Relaxed surfaces of PtCo8 (I4/mmm)

Miller indices refer to the conventional cell with roughly a = 7.6 Å, c = 3.6 Å. A slab's termination, or an adsorbate's site, needn't be the most stable one. Unless it was free, the lattice is the bulk crystal's, which may come from another functional.

A (301) slab (40 Co and 5 Pt atoms, net moment 77.6 μB), relaxed in r2SCAN:
45
Lattice="7.6131 0 0 3.8066 6.5532 0 0 0 22.5503" pbc="T T F"
Pt 3.807 0.754 7.081
Co 1.243 0.747 7.235
Co 6.37 0.747 7.235
Co 7.613 2.938 7.249
Co 2.48 2.958 7.212
Co 5.133 2.958 7.212
Co 6.346 5.091 7.237
Co 8.88 5.091 7.237
Co 3.807 5.157 7.244
Co 2.5 1.449 9.194
Co 5.113 1.449 9.194
Co 7.613 1.501 9.17
Pt 3.807 3.659 9.25
Co 6.384 3.667 9.203
Co 8.842 3.667 9.203
Co 7.613 5.838 9.204
Co 5.133 5.871 9.159
Co 10.093 5.871 9.159
Co 1.322 2.206 11.208
Co 6.291 2.206 11.208
Co 7.613 4.408 11.222
Pt 0 0 11.275
Co 2.575 0 11.275
Co 5.038 0 11.275
Co 3.807 2.145 11.328
Co 5.129 4.347 11.342
Co 10.098 4.347 11.342
Co 3.807 0.715 13.347
Co 2.577 2.886 13.347
Co 5.036 2.886 13.347
Pt 7.613 2.895 13.301
Co 1.326 0.682 13.391
Co 6.287 0.682 13.391
Co 3.807 5.052 13.38
Co 6.306 5.104 13.357
Co 8.92 5.104 13.357
Co 7.613 1.396 15.306
Co 2.539 1.462 15.313
Co 5.074 1.462 15.313
Co 3.807 3.615 15.301
Co 6.287 3.595 15.338
Co 8.939 3.595 15.338
Co 5.05 5.806 15.316
Co 10.176 5.806 15.316
Pt 7.613 5.799 15.469

A (211) slab (40 Co and 5 Pt atoms, net moment 77.7 μB), relaxed in r2SCAN:
45
Lattice="5.6693 0 0 -1.673 7.3916 0 0 0 25.7202" pbc="T T F"
Co 1.732 1.718 7.33
Co 1.132 4.141 7.342
Co 0.637 6.563 7.345
Pt 3.969 7.37 7.858
Co -0.517 2.515 7.963
Co 4.562 4.888 8.01
Co 3.397 0.764 8.749
Co 2.86 3.265 8.758
Co 2.311 5.659 8.788
Co 1.176 1.533 9.574
Co 0.605 4.021 9.582
Co 0.03 6.463 9.586
Pt 4.546 2.316 10.432
Co 4.001 4.832 10.361
Co 3.45 7.199 10.419
Co 2.82 0.596 11.225
Co 2.23 3.067 11.208
Co 1.715 5.567 11.188
Co -0.5 6.346 12.025
Co 0.615 1.378 12.076
Co 0.094 3.87 12.069
Co 2.885 7.138 12.797
Co 3.993 2.118 12.923
Pt 3.439 4.628 12.86
Co 2.266 0.486 13.645
Co 1.708 2.91 13.695
Co 1.114 5.386 13.651
Co 0.061 1.268 14.495
Co -0.507 3.688 14.532
Co -1.022 6.189 14.512
Co 3.427 2.057 15.301
Pt 2.331 6.94 15.288
Co 2.877 4.424 15.36
Co 1.705 0.332 16.147
Co 1.178 2.793 16.134
Co 0.603 5.235 16.138
Co 4.566 3.597 16.932
Co 5.153 1.1 16.971
Co 4.018 5.991 16.962
Co 2.315 4.368 17.711
Co 1.725 6.741 17.757
Pt 2.908 1.886 17.862
Co 1.149 0.146 18.39
Co 0.571 2.692 18.375
Co 0.076 5.115 18.378

A (100) slab (24 Co and 3 Pt atoms, net moment 47.1 μB), relaxed in r2SCAN:
27
Lattice="3.5562 0 0 0 7.6131 0 0 0 24.4538" pbc="T T F"
Co 0 2.346 7.271
Co 0 5.267 7.271
Co 0 0 7.394
Pt 1.778 3.807 8.293
Co 1.778 1.243 8.433
Co 1.778 6.37 8.433
Co 0 0 9.703
Co 0 2.511 9.722
Co 0 5.102 9.722
Co 1.778 1.326 10.92
Co 1.778 6.287 10.92
Co 1.778 3.807 10.979
Pt 0 0 12.227
Co 0 2.582 12.227
Co 0 5.031 12.227
Co 1.778 1.326 13.534
Co 1.778 3.807 13.475
Co 1.778 6.287 13.534
Co 0 2.511 14.731
Co 0 5.102 14.731
Co 0 0 14.75
Co 1.778 1.243 16.02
Co 1.778 6.37 16.02
Pt 1.778 3.807 16.161
Co 0 0 17.06
Co 0 2.346 17.183
Co 0 5.267 17.183

A (110) slab (16 Co and 2 Pt atoms, net moment 31.4 μB), relaxed in r2SCAN with the first 6 atoms held:
18
Lattice="3.5562 0 0 1.7781 5.3833 0 0 0 23.1665" pbc="T T F"
Pt 0 0 10.673
Co 1.778 1.853 10.673
Co 3.556 3.53 10.673
Co 1.778 0 12.526
Co 3.556 1.82 12.493
Co 1.778 3.563 12.493
Co 0 0 7.159
Co 1.778 1.797 7.173
Co 3.556 3.586 7.173
Co 1.778 0 8.816
Co 3.556 1.815 8.852
Co 1.778 3.568 8.852
Co 0 0 14.24
Co 1.778 1.796 14.241
Co 3.556 3.587 14.241
Co 3.556 1.836 15.941
Co 1.778 3.548 15.941
Pt 1.778 0 16.087
